Relaxed structures: Fm-3m Ag(100) on C2/c MgGeO3(110)

8 cells of Ag(100) on 2 of MgGeO3(110), with [03-1] along [1-10]; the film is strained by +1.0% and −1.3% in the plane and +0.2% along its normal. The learned potential PET-MAD placed the film on the substrate, for up to three pairs of terminations. DFT then relaxed up to 6 Å on each side of the interface, with the rest of the substrate held and the rest of the film rigid, and the same atoms of each slab alone.

The interface (Ag48Ge24Mg24O72), relaxed in r2SCAN+rVV10:
168
Lattice="-0.8669 6.4606 0 -10.2907 0 0 0 0 44.8" pbc="T T F"
O -6.721 6.324 6.735
O -1.575 6.324 6.735
Mg -6.556 1.532 7.394
Mg -1.411 1.532 7.394
O -7.309 3.426 7.366
O -2.164 3.426 7.366
Ge -6.634 4.982 7.758
Ge -1.489 4.982 7.758
O -8.276 1.024 8.095
O -3.131 1.024 8.095
O -10.055 4.701 8.344
O -4.91 4.701 8.344
Mg -8.936 2.863 8.523
Mg -3.791 2.863 8.523
O -5.538 1.97 9.029
O -0.392 1.97 9.029
Ge -9.213 6.108 9.12
Ge -4.068 6.108 9.12
O -7.523 5.46 9.32
O -2.378 5.46 9.32
O -7.995 2.823 10.336
O -2.849 2.823 10.336
Ge -6.302 2.24 10.532
Ge -1.157 2.24 10.532
O -9.927 6.398 10.655
O -4.782 6.398 10.655
O -10.58 3.661 11.211
O -5.435 3.661 11.211
Mg -6.479 5.563 11.278
Mg -1.334 5.563 11.278
O -6.404 0.991 11.73
O -1.259 0.991 11.73
Ge -8.893 3.405 11.782
Ge -3.748 3.405 11.782
O -8.14 4.865 12.193
O -2.995 4.865 12.193
Mg -8.165 0.201 12.489
Mg -3.02 0.201 12.489
O -8.985 2.096 12.916
O -3.839 2.096 12.916
O -10.786 5.879 13.242
O -5.641 5.879 13.242
Mg -5.593 1.313 13.669
Mg -0.447 1.313 13.669
O -6.485 3.11 13.966
O -1.339 3.11 13.966
O -7.346 0.516 14.406
O -2.201 0.516 14.406
Ge -10.88 4.582 14.402
Ge -5.735 4.582 14.402
Mg -8.165 2.398 14.819
Mg -3.02 2.398 14.819
O -9.178 4.308 14.957
O -4.033 4.308 14.957
O -9.846 1.504 15.479
O -4.701 1.504 15.479
Ge -8.307 5.743 15.633
Ge -3.162 5.743 15.633
O -6.605 5.173 15.874
O -1.46 5.173 15.874
O -7.153 2.424 16.734
O -2.007 2.424 16.734
Ge -5.451 1.853 16.974
Ge -0.305 1.853 16.974
O -9.057 6.092 17.128
O -3.912 6.092 17.128
O -9.726 3.288 17.651
O -4.58 3.288 17.651
Mg -10.738 5.199 17.789
Mg -5.593 5.199 17.789
O -5.545 0.62 18.201
O -0.4 0.62 18.201
Ge -8.024 3.015 18.206
Ge -2.878 3.015 18.206
O -7.274 4.487 18.642
O -2.128 4.487 18.642
Mg -8.165 6.283 18.939
Mg -3.02 6.283 18.939
O -8.118 1.718 19.365
O -2.972 1.718 19.365
O -9.919 5.5 19.692
O -4.774 5.5 19.692
Mg -9.871 0.935 20.119
Mg -4.726 0.935 20.119
O -5.63 2.724 20.38
O -0.489 2.722 20.384
Ge -10.025 4.184 20.817
Ge -4.876 4.184 20.819
O -6.489 0.135 20.882
O -1.344 0.135 20.89
Mg -7.293 2.025 21.294
Mg -2.148 2.025 21.3
O -8.337 3.925 21.404
O -3.195 3.931 21.427
O -8.984 1.174 21.945
O -3.836 1.175 21.944
Ge -7.457 5.345 22.079
Ge -2.312 5.353 22.097
O -10.912 4.755 22.279
O -5.762 4.764 22.277
O -6.265 2.115 23.219
O -1.13 2.089 23.246
Ge -9.72 1.467 23.464
Ge -4.58 1.469 23.457
O -8.199 5.614 23.599
O -3.045 5.631 23.623
Mg -9.946 4.76 24.099
Mg -4.791 4.768 24.105
O -8.883 2.901 24.207
O -3.731 2.878 24.24
O -9.782 0.123 24.532
O -4.642 0.13 24.531
Ge -7.158 2.637 24.739
Ge -2.009 2.619 24.769
O -6.396 4.125 25.186
O -1.262 4.121 25.192
Mg -7.211 6.004 25.291
Mg -2.041 6.01 25.331
O -7.115 1.273 25.758
O -1.863 1.318 25.884
Ag -2.988 0.271 27.841
Ag -0.515 1.929 27.86
Ag -4.5 2.765 27.912
Ag -8.503 3.603 27.899
Ag -2.181 4.401 27.874
Ag -6.147 5.116 27.933
Ag -10.078 5.953 27.867
Ag -6.843 1.115 27.997
Ag -4.869 0.726 29.914
Ag -8.882 1.545 29.895
Ag -2.524 2.324 29.884
Ag -6.507 3.127 29.943
Ag -10.489 3.936 29.889
Ag -4.133 4.759 29.9
Ag -8.122 5.569 29.927
Ag -1.791 6.39 29.869
Ag -2.902 0.309 31.935
Ag -6.884 1.117 31.945
Ag -0.558 1.928 31.945
Ag -4.506 2.741 31.95
Ag -8.495 3.558 31.949
Ag -2.16 4.36 31.93
Ag -6.123 5.161 31.936
Ag -10.109 5.969 31.928
Ag -4.893 0.721 33.976
Ag -8.86 1.529 33.976
Ag -2.537 2.336 33.976
Ag -6.504 3.144 33.976
Ag -10.472 3.951 33.976
Ag -4.148 4.759 33.976
Ag -8.116 5.566 33.976
Ag -1.792 6.374 33.976
Ag -2.913 0.315 36.028
Ag -6.881 1.122 36.028
Ag -0.557 1.93 36.028
Ag -4.524 2.737 36.028
Ag -8.492 3.545 36.028
Ag -2.169 4.352 36.028
Ag -6.136 5.16 36.028
Ag -10.103 5.968 36.028
Ag -4.898 0.72 38.039
Ag -8.865 1.527 38.039
Ag -2.542 2.335 38.039
Ag -6.509 3.142 38.039
Ag -10.477 3.95 38.039
Ag -4.153 4.757 38.039
Ag -8.121 5.565 38.039
Ag -1.797 6.372 38.039

The strained slab of Fm-3m Ag(100) alone (Ag48), relaxed in r2SCAN+rVV10:
48
Lattice="-0.8669 6.4606 0 -10.2907 0 0 0 0 24" pbc="T T F"
Ag -2.905 0.31 6.915
Ag -6.873 1.118 6.915
Ag -0.549 1.925 6.915
Ag -4.517 2.733 6.915
Ag -8.484 3.541 6.915
Ag -2.161 4.348 6.915
Ag -6.128 5.156 6.915
Ag -10.096 5.963 6.915
Ag -4.888 0.713 8.927
Ag -8.855 1.521 8.927
Ag -2.532 2.328 8.927
Ag -6.5 3.136 8.927
Ag -10.467 3.944 8.927
Ag -4.144 4.751 8.927
Ag -8.111 5.559 8.927
Ag -1.788 6.366 8.927
Ag -2.902 0.309 10.979
Ag -6.87 1.117 10.979
Ag -0.546 1.925 10.979
Ag -4.514 2.732 10.979
Ag -8.481 3.54 10.979
Ag -2.158 4.347 10.979
Ag -6.125 5.155 10.979
Ag -10.093 5.962 10.979
Ag -4.885 0.713 13.021
Ag -8.852 1.521 13.021
Ag -2.529 2.329 13.021
Ag -6.496 3.136 13.021
Ag -10.463 3.944 13.021
Ag -4.14 4.751 13.021
Ag -8.107 5.559 13.021
Ag -1.784 6.366 13.021
Ag -2.905 0.307 15.073
Ag -6.872 1.115 15.073
Ag -0.549 1.922 15.073
Ag -4.516 2.73 15.073
Ag -8.484 3.537 15.073
Ag -2.16 4.345 15.073
Ag -6.128 5.152 15.073
Ag -10.095 5.96 15.073
Ag -4.89 0.712 17.085
Ag -8.857 1.519 17.085
Ag -2.534 2.327 17.085
Ag -6.501 3.135 17.085
Ag -10.469 3.942 17.085
Ag -4.145 4.75 17.085
Ag -8.113 5.557 17.085
Ag -1.789 6.365 17.085
